Relaxed crystal structures

SrMgGe (Pnma), relaxed in r2SCAN:
{"group": "Pnma", "cell": {"a": 7.844, "b": 4.603, "c": 8.565}, "sites": [["Sr", "4c", 0.0151, 0.25, 0.6834], ["Mg", "4c", 0.1413, 0.25, 0.0629], ["Ge", "4c", 0.2804, 0.25, 0.3913]]}

BaLaGe (Pnma), relaxed in r2SCAN:
{"group": "Pnma", "cell": {"a": 8.957, "b": 5.273, "c": 8.737}, "sites": [["Ba", "4c", 0.015, 0.25, 0.6762], ["La", "4c", 0.154, 0.25, 0.0999], ["Ge", "4c", 0.3019, 0.25, 0.4207]]}

SrLaGe (Pnma), relaxed in r2SCAN:
{"group": "Pnma", "cell": {"a": 9.609, "b": 5.485, "c": 7.748}, "sites": [["Sr", "4c", 0.06, 0.25, 0.6882], ["La", "4c", 0.1611, 0.25, 0.1294], ["Ge", "4c", 0.3444, 0.25, 0.4487]]}

LiLaGe (Pnma), relaxed in r2SCAN:
{"group": "Pnma", "cell": {"a": 7.696, "b": 4.567, "c": 7.926}, "sites": [["La", "4c", 0.0069, 0.25, 0.7197], ["Li", "4c", 0.1801, 0.25, 0.0791], ["Ge", "4c", 0.2732, 0.25, 0.4094]]}

BaCuGe (Pnma), relaxed in r2SCAN:
{"group": "Pnma", "cell": {"a": 6.102, "b": 4.214, "c": 12.295}, "sites": [["Ba", "4c", 0.3853, 0.25, 0.8477], ["Cu", "4c", 0.9075, 0.25, 0.9627], ["Ge", "4c", 0.1496, 0.25, 0.1201]]}
